Relaxed structures from a DFT study of HfCl4 adsorbed on GaAs(110), with one OH on each top Ga and one H on each top As

They can include metastable forms and reference structures, such as a clean host or a free molecule. Learned potentials proposed many of the starting structures, and made any amorphous part.

A slab (As30Cl4Ga30H24HfO12), relaxed in r2SCAN+rVV10 with the first 42 atoms held:
101
Lattice="11.9803 0 0 0 11.2952 0 0 0 33" pbc="T T F"
H 0.693 4.458 5.005
H 4.683 4.457 5.003
H 8.671 4.458 5
H 0.688 10.106 5.002
H 4.677 10.106 5
H 8.676 10.107 5.001
O 3.862 4.509 5.504
O 7.853 4.507 5.505
O 11.853 4.505 5.507
O 3.858 10.156 5.505
O 7.857 10.155 5.505
O 11.848 10.156 5.504
H 2.028 2.266 5.864
H 6.022 2.264 5.863
H 10.014 2.266 5.864
H 2.027 7.912 5.863
H 6.022 7.912 5.863
H 10.016 7.911 5.863
Ga 0.007 5.607 6.942
Ga 4 5.609 6.94
Ga 7.993 5.608 6.941
Ga 0.006 11.257 6.94
Ga 3.999 11.257 6.94
Ga 7.994 11.256 6.94
As 2.003 1.36 7.065
As 5.997 1.359 7.064
As 9.991 1.36 7.066
As 2.004 7.007 7.065
As 5.997 7.007 7.065
As 9.991 7.006 7.065
Ga 1.995 2.848 9.015
Ga 5.989 2.847 9.014
Ga 9.982 2.848 9.015
As 0 4.254 8.992
As 3.993 4.253 8.988
As 7.986 4.253 8.988
Ga 1.995 8.495 9.015
Ga 5.989 8.495 9.014
Ga 9.983 8.493 9.014
As -0.001 9.901 8.988
As 3.993 9.901 8.988
As 7.987 9.9 8.988
As 2.007 1.379 10.936
As 5.982 1.395 10.99
As 9.981 1.389 10.988
Ga 7.975 5.648 11
Ga 4.014 5.685 10.968
Ga 11.97 5.691 10.971
As 2.008 7.089 11.019
As 5.995 7.1 11.017
As 9.968 7.078 10.994
Ga 4.002 11.246 11.041
Ga -0.001 11.278 11.006
Ga 7.978 11.284 10.995
Ga 1.996 2.943 12.769
As 11.938 4.249 12.924
As 4.022 4.262 12.94
Ga 5.987 2.809 12.974
Ga 9.98 2.797 12.972
As 7.99 4.211 12.984
Ga 2.061 8.498 13.039
Ga 5.934 8.514 13.034
Ga 9.967 8.486 12.99
As 0.015 9.861 13.026
As 7.971 9.881 12.997
As 3.991 10.008 13.163
As 1.978 1.571 14.722
Ga 0.115 0.086 14.931
As 1.994 6.896 14.928
As 5.999 6.938 14.934
As 9.99 6.973 14.91
As 9.998 1.325 14.962
As 6.053 1.395 15.008
Ga 4.011 5.507 15.044
Ga 11.97 5.525 14.994
Ga 8.003 5.555 15.03
Ga 7.996 11.19 15.046
Ga 3.932 0.251 15.357
H 1.746 2.537 15.854
H 10.057 2.256 16.141
H 6.22 2.381 16.133
H 9.962 7.859 16.129
H 1.917 7.698 16.197
H 6.062 7.793 16.168
O 11.784 4.309 16.332
O 8.029 9.929 16.346
O 3.995 4.245 16.363
O 7.942 4.431 16.452
O 0.731 10.506 16.495
Cl 3.868 9.538 16.581
H 0.247 9.7 16.729
H 8.775 4.415 16.935
H 4.559 4.496 17.102
O 3.359 0.825 17.249
H 0.213 4.571 17.162
H 7.876 10.266 17.235
H 3.251 1.777 17.377
Hf 2.157 10.733 18.238
Cl 1.119 8.566 18.623
Cl 0.729 1.122 19.033
Cl 3.557 10.51 20.096

A slab (As30Cl4Ga30H24HfO12), relaxed in r2SCAN+rVV10 with the first 42 atoms held:
101
Lattice="11.9803 0 0 0 11.2952 0 0 0 33" pbc="T T F"
H 0.693 4.458 5.005
H 4.683 4.457 5.003
H 8.671 4.458 5
H 0.688 10.106 5.002
H 4.677 10.106 5
H 8.676 10.107 5.001
O 3.862 4.509 5.504
O 7.853 4.507 5.505
O 11.853 4.505 5.507
O 3.858 10.156 5.505
O 7.857 10.155 5.505
O 11.848 10.156 5.504
H 2.028 2.266 5.864
H 6.022 2.264 5.863
H 10.014 2.266 5.864
H 2.027 7.912 5.863
H 6.022 7.912 5.863
H 10.016 7.911 5.863
Ga 0.007 5.607 6.942
Ga 4 5.609 6.94
Ga 7.993 5.608 6.941
Ga 0.006 11.257 6.94
Ga 3.999 11.257 6.94
Ga 7.994 11.256 6.94
As 2.003 1.36 7.065
As 5.997 1.359 7.064
As 9.991 1.36 7.066
As 2.004 7.007 7.065
As 5.997 7.007 7.065
As 9.991 7.006 7.065
Ga 1.995 2.848 9.015
Ga 5.989 2.847 9.014
Ga 9.982 2.848 9.015
As 0 4.254 8.992
As 3.993 4.253 8.988
As 7.986 4.253 8.988
Ga 1.995 8.495 9.015
Ga 5.989 8.495 9.014
Ga 9.983 8.493 9.014
As -0.001 9.901 8.988
As 3.993 9.901 8.988
As 7.987 9.9 8.988
As 1.996 1.391 10.955
As 5.99 1.403 10.995
As 9.975 1.402 10.995
Ga 7.99 5.645 11.003
Ga 4.013 5.671 10.978
Ga 11.961 5.677 10.973
As 2 7.07 10.986
As 6 7.086 11.011
As 9.973 7.087 11.007
Ga 3.999 11.278 11.017
Ga 7.983 11.284 10.996
Ga 11.968 11.288 10.998
Ga 1.996 2.917 12.833
As 11.946 4.245 12.929
Ga 5.993 2.821 12.98
Ga 9.996 2.786 13.005
As 8 4.21 12.989
As 4.019 4.257 12.952
Ga 1.981 8.484 12.977
Ga 5.989 8.488 13.027
Ga 9.979 8.493 13.016
As 0.002 9.913 13.027
As 7.983 9.902 13.016
As 3.981 9.905 13.072
As 1.997 1.565 14.815
As 1.959 6.941 14.858
As 5.974 6.961 14.947
As 9.976 6.963 14.937
Ga 0.14 0.041 15.037
Ga 3.921 0.154 15.005
As 10.03 1.324 15.014
As 6.022 1.379 14.979
Ga 7.976 5.543 15.031
Ga 11.969 5.525 14.996
Ga 3.958 5.558 15.021
Ga 8.008 11.225 15.071
H 2.025 2.528 15.958
H 6 2.343 16.133
H 1.971 7.795 16.092
H 10.043 2.287 16.169
H 6.012 7.854 16.16
H 9.955 7.851 16.155
O 11.947 4.227 16.253
O 3.943 4.287 16.308
O 7.978 4.271 16.318
O 7.978 9.95 16.362
O 0.623 10.12 16.407
O 3.506 10.577 16.636
H 11.832 9.68 16.793
H 4.047 9.786 16.794
H 0.186 4.503 17.148
H 3.848 4.635 17.201
H 8.024 4.61 17.217
H 7.985 10.294 17.261
Cl 1.173 1.307 18.129
Cl 3.11 8.106 18.108
Hf 1.994 10.341 18.227
Cl 0.096 9.335 19.251
Cl 3.357 10.912 20.044

A slab (As30Cl4Ga30H24HfO12), relaxed in r2SCAN+rVV10 with the first 42 atoms held:
101
Lattice="11.9803 0 0 0 11.2952 0 0 0 33" pbc="T T F"
H 0.693 4.458 5.005
H 4.683 4.457 5.003
H 8.671 4.458 5
H 0.688 10.106 5.002
H 4.677 10.106 5
H 8.676 10.107 5.001
O 3.862 4.509 5.504
O 7.853 4.507 5.505
O 11.853 4.505 5.507
O 3.858 10.156 5.505
O 7.857 10.155 5.505
O 11.848 10.156 5.504
H 2.028 2.266 5.864
H 6.022 2.264 5.863
H 10.014 2.266 5.864
H 2.027 7.912 5.863
H 6.022 7.912 5.863
H 10.016 7.911 5.863
Ga 0.007 5.607 6.942
Ga 4 5.609 6.94
Ga 7.993 5.608 6.941
Ga 0.006 11.257 6.94
Ga 3.999 11.257 6.94
Ga 7.994 11.256 6.94
As 2.003 1.36 7.065
As 5.997 1.359 7.064
As 9.991 1.36 7.066
As 2.004 7.007 7.065
As 5.997 7.007 7.065
As 9.991 7.006 7.065
Ga 1.995 2.848 9.015
Ga 5.989 2.847 9.014
Ga 9.982 2.848 9.015
As 0 4.254 8.992
As 3.993 4.253 8.988
As 7.986 4.253 8.988
Ga 1.995 8.495 9.015
Ga 5.989 8.495 9.014
Ga 9.983 8.493 9.014
As -0.001 9.901 8.988
As 3.993 9.901 8.988
As 7.987 9.9 8.988
Ga 0.012 0.018 10.978
Ga 7.97 0.014 10.984
As 2.007 1.421 10.992
As 5.982 1.427 10.998
As 9.979 1.415 10.993
Ga 7.989 5.636 11.016
Ga 3.995 5.655 10.981
Ga 11.977 5.655 10.989
As 1.997 7.06 10.996
As 5.996 7.057 10.995
As 9.978 7.066 10.988
Ga 3.994 11.28 11.008
Ga 9.978 8.583 12.898
Ga 5.981 2.842 12.993
Ga 9.992 2.81 12.998
Ga 2.002 2.853 12.971
As 11.971 4.244 12.982
As 3.995 4.257 12.973
Ga 1.988 8.456 13.001
Ga 5.995 8.458 12.994
As 0.028 9.913 12.963
As 3.99 9.866 13.013
As 7.954 9.921 12.985
As 8.001 4.242 13.055
As 10.01 7.164 14.849
As 10.018 1.294 14.928
As 2.014 1.377 14.913
As 5.988 1.351 14.931
Ga 3.995 5.534 15.05
Ga 11.906 5.638 14.981
Ga 8.081 5.709 15.039
As 1.991 6.954 14.969
As 5.994 6.971 14.972
Ga 0.059 11.22 15.032
Ga 3.991 11.248 15.043
Ga 7.988 11.237 15.055
H 10.056 2.193 16.127
H 2.034 2.283 16.114
H 5.935 2.267 16.121
H 6.014 7.923 16.133
H 10.021 8.043 16.069
H 1.984 7.877 16.156
O 3.917 4.237 16.307
O 11.366 4.45 16.282
H 9.602 4.549 16.439
O 0.096 10.035 16.398
O 7.859 9.998 16.373
O 3.804 10.122 16.454
O 8.621 4.694 16.567
H 0.881 10.145 16.947
H 4.311 4.506 17.145
H 4.551 10.144 17.059
H 11.575 4.721 17.186
H 8.164 10.326 17.226
Cl 8.102 2.023 18.184
Cl 6.221 5.667 18.181
Hf 8.125 4.335 18.651
Cl 10.214 5.307 19.151
Cl 7.515 4.079 20.898

A slab (As30Cl4Ga30H24HfO12), relaxed in r2SCAN+rVV10 with the first 42 atoms held:
101
Lattice="11.9803 0 0 0 11.2952 0 0 0 33" pbc="T T F"
H 0.693 4.458 5.005
H 4.683 4.457 5.003
H 8.671 4.458 5
H 0.688 10.106 5.002
H 4.677 10.106 5
H 8.676 10.107 5.001
O 3.862 4.509 5.504
O 7.853 4.507 5.505
O 11.853 4.505 5.507
O 3.858 10.156 5.505
O 7.857 10.155 5.505
O 11.848 10.156 5.504
H 2.028 2.266 5.864
H 6.022 2.264 5.863
H 10.014 2.266 5.864
H 2.027 7.912 5.863
H 6.022 7.912 5.863
H 10.016 7.911 5.863
Ga 0.007 5.607 6.942
Ga 4 5.609 6.94
Ga 7.993 5.608 6.941
Ga 0.006 11.257 6.94
Ga 3.999 11.257 6.94
Ga 7.994 11.256 6.94
As 2.003 1.36 7.065
As 5.997 1.359 7.064
As 9.991 1.36 7.066
As 2.004 7.007 7.065
As 5.997 7.007 7.065
As 9.991 7.006 7.065
Ga 1.995 2.848 9.015
Ga 5.989 2.847 9.014
Ga 9.982 2.848 9.015
As 0 4.254 8.992
As 3.993 4.253 8.988
As 7.986 4.253 8.988
Ga 1.995 8.495 9.015
Ga 5.989 8.495 9.014
Ga 9.983 8.493 9.014
As -0.001 9.901 8.988
As 3.993 9.901 8.988
As 7.987 9.9 8.988
Ga 3.997 -0.001 10.992
Ga 11.978 0.002 10.986
As 1.998 1.406 10.991
As 5.997 1.405 10.979
As 9.978 1.405 10.981
Ga 3.993 5.661 10.987
Ga 7.99 5.659 10.99
Ga 11.976 5.66 10.99
As 1.996 7.066 10.987
As 5.997 7.077 11.006
As 9.977 7.08 11.007
Ga 7.989 11.27 11.019
Ga 9.996 2.842 12.944
Ga 5.987 2.865 12.924
Ga 1.989 2.822 12.976
As 0.008 4.245 12.975
As 3.977 4.243 12.974
As 7.997 4.244 12.985
Ga 1.989 8.488 12.968
Ga 6.035 8.508 12.998
Ga 9.95 8.509 13.002
As 4.002 9.873 12.987
As 11.974 9.884 12.973
As 7.99 9.983 13.103
As 1.984 1.329 14.935
As 5.941 1.431 14.891
As 10.057 1.412 14.925
As 2.005 7.015 14.913
As 6.005 6.951 14.917
As 10.008 6.963 14.927
Ga 0.042 5.574 15.03
Ga 3.982 5.58 15.016
Ga 11.974 11.192 15.023
Ga 4.002 11.27 14.979
Ga 8.013 5.539 15.059
Ga 7.991 0.184 15.255
H 7.993 8.985 15.909
H 2.04 2.228 16.139
H 5.803 2.373 16.056
H 10.165 2.374 16.078
H 5.955 7.816 16.149
H 1.981 7.918 16.115
H 10.072 7.837 16.152
O 8.01 9.859 16.311
O 11.878 9.916 16.3
O 7.983 4.338 16.426
O 0.026 4.425 16.429
O 3.834 4.4 16.39
Cl 4.198 10.032 16.782
H 0.844 4.47 16.935
H 4.334 4.657 17.17
H 8.304 4.74 17.241
H 11.748 10.244 17.197
O 7.963 0.671 17.322
H 7.893 1.585 17.613
Hf 8.073 10.216 18.374
Cl 7.847 7.829 18.463
Cl 10.211 10.51 19.262
Cl 6.484 10.831 19.956

A slab (As30Ga30H24O12), relaxed in r2SCAN+rVV10 with the first 42 atoms held:
96
Lattice="11.9803 0 0 0 11.2952 0 0 0 29" pbc="T T F"
H 0.693 4.458 5.005
H 4.683 4.457 5.003
H 8.671 4.458 5
H 0.688 10.106 5.002
H 4.677 10.106 5
H 8.676 10.107 5.001
O 3.862 4.509 5.504
O 7.853 4.507 5.505
O 11.853 4.505 5.507
O 3.858 10.156 5.505
O 7.857 10.155 5.505
O 11.848 10.156 5.504
H 2.028 2.266 5.864
H 6.022 2.264 5.863
H 10.014 2.266 5.864
H 2.027 7.912 5.863
H 6.022 7.912 5.863
H 10.016 7.911 5.863
Ga 0.007 5.607 6.942
Ga 4 5.609 6.94
Ga 7.993 5.608 6.941
Ga 0.006 11.257 6.94
Ga 3.999 11.257 6.94
Ga 7.994 11.256 6.94
As 2.003 1.36 7.065
As 5.997 1.359 7.064
As 9.991 1.36 7.066
As 2.004 7.007 7.065
As 5.997 7.007 7.065
As 9.991 7.006 7.065
Ga 1.995 2.848 9.015
Ga 5.989 2.847 9.014
Ga 9.982 2.848 9.015
As 0 4.254 8.992
As 3.993 4.253 8.988
As 7.986 4.253 8.988
Ga 1.995 8.495 9.015
Ga 5.989 8.495 9.014
Ga 9.983 8.493 9.014
As -0.001 9.901 8.988
As 3.993 9.901 8.988
As 7.987 9.9 8.988
Ga 3.995 0.002 10.99
Ga 7.983 0 10.991
Ga 11.978 0.005 10.995
As 1.998 1.416 10.992
As 5.99 1.418 10.997
As 9.979 1.416 10.992
Ga 3.999 5.645 10.996
Ga 7.978 5.646 10.995
Ga -0.001 5.659 10.988
As 2.001 7.062 10.993
As 5.989 7.068 10.994
As 9.978 7.062 10.993
Ga 5.989 2.82 13.001
Ga 2.001 2.864 12.959
Ga 9.979 2.864 12.958
As -0.001 4.256 12.982
As 4.005 4.254 13.007
As 7.973 4.253 13.004
Ga 2.003 8.493 12.971
Ga 5.986 8.495 12.977
Ga 9.971 8.488 12.975
As 3.993 9.904 12.992
As 7.984 9.902 12.995
As 11.977 9.888 12.996
As 1.996 1.382 14.905
As 9.988 1.383 14.905
As 1.997 7.001 14.915
As 5.992 7.026 14.939
As 9.989 6.992 14.921
As 5.991 1.315 14.953
Ga 0.008 5.596 15.032
Ga 0 11.269 15.006
Ga 4.003 5.618 15.055
Ga 7.979 5.612 15.052
Ga 3.968 11.242 15.052
Ga 8.014 11.244 15.053
H 2.008 2.287 16.107
H 10.019 2.29 16.106
H 1.969 7.899 16.122
H 5.996 7.944 16.131
H 10.02 7.892 16.126
H 6.012 2.226 16.151
O 11.976 10.108 16.418
O 3.856 4.515 16.488
O 7.843 4.492 16.474
O 11.884 4.49 16.468
O 3.918 10.114 16.467
O 8.061 10.12 16.472
H 3.027 10.046 16.826
H 8.955 10.04 16.82
H 0.726 4.476 16.969
H 4.676 4.456 16.989
H 8.643 4.477 17.008
H 11.976 10.56 17.267
